Relaxed structures: R-3m CdCN2(01-12) on C2/c BiVO4(010)

3 cells of CdCN2(01-12) on 2 of BiVO4(010), with [01-1-1] along [001]; the film is strained by −3.1% and −3.4% in the plane and +4.3% along its normal. The learned potential PET-MAD placed the film on the substrate, for up to three pairs of terminations. DFT then relaxed up to 6 Å on each side of the interface, with the rest of the substrate held and the rest of the film rigid, and the same atoms of each slab alone.

The strained slab of R-3m CdCN2(01-12) alone (21 C, 21 Cd and 42 N atoms), relaxed in r2SCAN+rVV10:
84
Lattice="5.1104 0 0 0.0033 10.2354 0 0 0 32" pbc="T T F"
N 1.039 0.377 6.7
N 1.04 3.789 6.7
N 1.041 7.2 6.7
C 2.147 0.378 7.202
C 2.148 3.79 7.202
C 2.149 7.202 7.202
Cd 4.787 2.084 7.29
Cd 4.788 5.496 7.29
Cd 4.789 8.908 7.29
N 3.279 0.38 7.708
N 3.28 3.791 7.708
N 3.281 7.203 7.708
N 5.099 2.084 9.604
N 5.1 5.496 9.604
N 5.101 8.908 9.604
Cd 3.619 0.38 10.115
Cd 3.62 3.792 10.115
Cd 3.621 7.204 10.115
C 1.075 2.085 10.168
C 1.076 5.497 10.168
C 1.077 8.909 10.168
N 2.166 2.086 10.726
N 2.167 5.498 10.726
N 2.168 8.91 10.726
N 4.091 0.337 12.466
N 4.093 3.749 12.466
N 4.094 7.161 12.466
C 0.051 0.409 13.057
Cd 2.605 2.116 13.056
C 0.052 3.821 13.057
Cd 2.606 5.528 13.056
C 0.054 7.233 13.057
Cd 2.607 8.94 13.056
N 1.122 0.477 13.648
N 1.123 3.889 13.648
N 1.124 7.301 13.648
N 2.945 2.043 15.409
N 2.946 5.455 15.409
N 2.947 8.867 15.409
Cd 1.457 0.411 16
C 4.015 2.115 16
Cd 1.458 3.822 16
C 4.016 5.527 16
Cd 1.459 7.234 16
C 4.017 8.939 16
N 5.086 2.183 16.591
N 5.087 5.595 16.591
N 5.088 9.007 16.591
N 1.797 0.337 18.353
N 1.798 3.749 18.353
N 1.799 7.161 18.353
C 2.867 0.409 18.944
Cd 0.31 2.116 18.943
C 2.868 3.821 18.944
Cd 0.311 5.528 18.943
C 2.869 7.233 18.944
Cd 0.313 8.94 18.943
N 3.938 0.477 19.535
N 3.939 3.889 19.535
N 3.94 7.301 19.535
N 0.742 2.14 21.277
N 0.743 5.552 21.277
N 0.744 8.963 21.277
C 1.837 2.141 21.824
C 1.838 5.553 21.824
C 1.839 8.965 21.824
Cd 4.404 0.434 21.884
Cd 4.406 3.846 21.884
Cd 4.407 7.258 21.884
N 2.928 2.143 22.374
N 2.929 5.554 22.374
N 2.93 8.966 22.374
N 4.728 0.437 24.308
N 4.729 3.849 24.308
N 4.73 7.261 24.308
Cd 3.228 2.143 24.7
Cd 3.229 5.555 24.7
Cd 3.23 8.967 24.7
C 0.755 0.437 24.796
C 0.756 3.848 24.796
C 0.757 7.26 24.796
N 1.872 0.435 25.274
N 1.873 3.846 25.274
N 1.874 7.258 25.274

The interface (16 Bi, 21 C, 21 Cd, 42 N, 64 O and 16 V atoms), relaxed in r2SCAN+rVV10:
180
Lattice="5.1104 0 0 0.0033 10.2354 0 0 0 56" pbc="T T F"
O 2.406 1.825 6.758
O 0.123 3.327 6.788
O 2.408 6.943 6.758
O 0.125 8.445 6.788
V 1.275 2.559 7.714
Bi 3.843 5.098 7.745
V 1.276 7.677 7.714
Bi 3.845 10.215 7.745
O 0.452 1.229 8.6
O 2.111 3.873 8.611
O 0.453 6.346 8.6
O 2.112 8.99 8.611
O 3.075 1.259 9.556
O 4.592 3.86 9.557
O 3.077 6.377 9.556
O 4.594 8.977 9.557
Bi 1.28 0.001 10.46
V 3.83 2.558 10.456
Bi 1.282 5.119 10.46
V 3.832 7.675 10.456
O 5.068 1.871 11.396
O 2.597 3.245 11.401
O 5.07 6.989 11.396
O 2.599 8.363 11.401
O 2.556 0.724 12.488
O 0.001 4.394 12.488
O 2.557 5.841 12.488
O 0.003 9.512 12.488
V 3.833 0 13.404
Bi 1.278 2.559 13.409
V 3.834 5.118 13.404
Bi 1.28 7.677 13.409
O 4.546 1.271 14.326
O 3.121 3.847 14.326
O 4.548 6.388 14.326
O 3.123 8.965 14.326
O 1.991 1.271 15.394
O 0.566 3.847 15.394
O 1.992 6.388 15.394
O 0.568 8.965 15.394
V 1.278 0 16.315
Bi 3.834 2.559 16.31
V 1.279 5.118 16.315
Bi 3.835 7.677 16.31
O 0.001 0.724 17.231
O 2.556 4.394 17.231
O 0.002 5.841 17.231
O 2.558 9.512 17.231
O 2.555 1.835 18.27
O 0.001 3.282 18.27
O 2.557 6.953 18.27
O 0.003 8.4 18.27
Bi 3.833 0 19.191
V 1.278 2.559 19.186
Bi 3.834 5.118 19.191
V 1.28 7.676 19.186
O 0.565 1.288 20.108
O 1.992 3.83 20.108
O 0.567 6.406 20.108
O 1.993 8.947 20.108
O 3.12 1.288 21.176
O 4.547 3.829 21.176
O 3.122 6.406 21.176
O 4.548 8.947 21.176
Bi 1.278 0 22.092
V 3.834 2.559 22.098
Bi 1.279 5.118 22.092
V 3.835 7.677 22.098
O 0 1.835 23.014
O 2.557 3.282 23.014
O 0.002 6.953 23.014
O 2.558 8.4 23.014
O 2.569 0.736 24.088
O 5.052 4.465 24.111
O 2.624 5.776 24.103
O 5.091 9.483 24.096
V 3.828 0.004 24.996
Bi 1.271 2.606 25.004
Bi 1.28 7.655 25
V 3.831 5.123 25.107
O 4.593 1.23 25.938
O 3.057 3.756 25.899
O 4.607 6.521 25.904
O 3.069 9.056 25.991
O 0.34 4 26.799
O 2.261 6.225 26.839
O 0.544 8.778 26.931
O 2.007 1.449 26.985
V 1.194 0.023 27.725
Bi 3.76 2.507 27.841
V 1.275 5.114 27.751
Bi 3.94 7.69 27.811
O 5.026 0.6 28.591
O 0.273 6.135 28.649
O 2.2 4.104 28.765
O 2.283 9.697 28.833
N 3.691 1.986 30.488
N 3.967 8.504 30.527
N 3.773 5.304 30.865
Cd 2.463 0.141 31.037
C 4.8 1.928 31.037
C 5.034 8.607 31.106
Cd 2.292 3.632 31.164
C 4.884 5.321 31.339
Cd 2.435 6.997 31.334
N 0.786 1.866 31.572
N 1.01 8.728 31.684
N 0.923 5.331 31.801
N 2.833 0.208 33.39
N 2.772 3.542 33.522
N 2.798 7.036 33.617
C 3.895 0.202 34.005
Cd 1.307 1.877 34.024
C 3.857 3.555 34.093
Cd 1.327 5.286 34.102
Cd 1.342 8.751 34.071
C 3.897 7.035 34.155
N 4.956 0.195 34.625
N 4.944 3.574 34.661
N 4.998 7.033 34.69
N 1.802 1.851 36.403
N 1.803 5.263 36.403
N 1.804 8.675 36.403
Cd 0.314 0.219 36.993
C 2.872 1.924 36.994
Cd 0.315 3.631 36.993
C 2.873 5.335 36.994
Cd 0.316 7.043 36.993
C 2.874 8.747 36.994
N 3.942 1.992 37.585
N 3.943 5.404 37.585
N 3.945 8.816 37.585
N 0.654 0.146 39.346
N 0.655 3.557 39.346
N 0.656 6.969 39.346
C 1.724 0.218 39.937
Cd 4.277 1.925 39.937
C 1.725 3.63 39.937
Cd 4.279 5.337 39.937
C 1.726 7.041 39.937
Cd 4.28 8.749 39.937
N 2.795 0.286 40.528
N 2.796 3.698 40.528
N 2.797 7.11 40.528
N 4.618 1.851 42.289
N 4.619 5.263 42.289
N 4.62 8.675 42.289
Cd 3.13 0.219 42.88
C 0.577 1.924 42.881
Cd 3.131 3.631 42.88
C 0.579 5.335 42.881
Cd 3.132 7.043 42.88
C 0.58 8.747 42.881
N 1.648 1.992 43.471
N 1.649 5.404 43.471
N 1.65 8.816 43.471
N 3.561 0.243 45.214
N 3.562 3.654 45.214
N 3.564 7.066 45.214
C 4.656 0.244 45.761
Cd 2.115 1.949 45.821
C 4.657 3.656 45.761
Cd 2.116 5.361 45.821
C 4.659 7.067 45.761
Cd 2.117 8.773 45.821
N 0.637 0.245 46.311
N 0.638 3.657 46.311
N 0.639 7.069 46.311
N 2.438 1.952 48.245
N 2.439 5.363 48.245
N 2.44 8.775 48.245
Cd 0.936 0.246 48.636
Cd 0.938 3.658 48.636
Cd 0.939 7.07 48.636
C 3.576 1.951 48.733
C 3.577 5.363 48.733
C 3.578 8.775 48.733
N 4.692 1.949 49.211
N 4.694 5.361 49.211
N 4.695 8.773 49.211
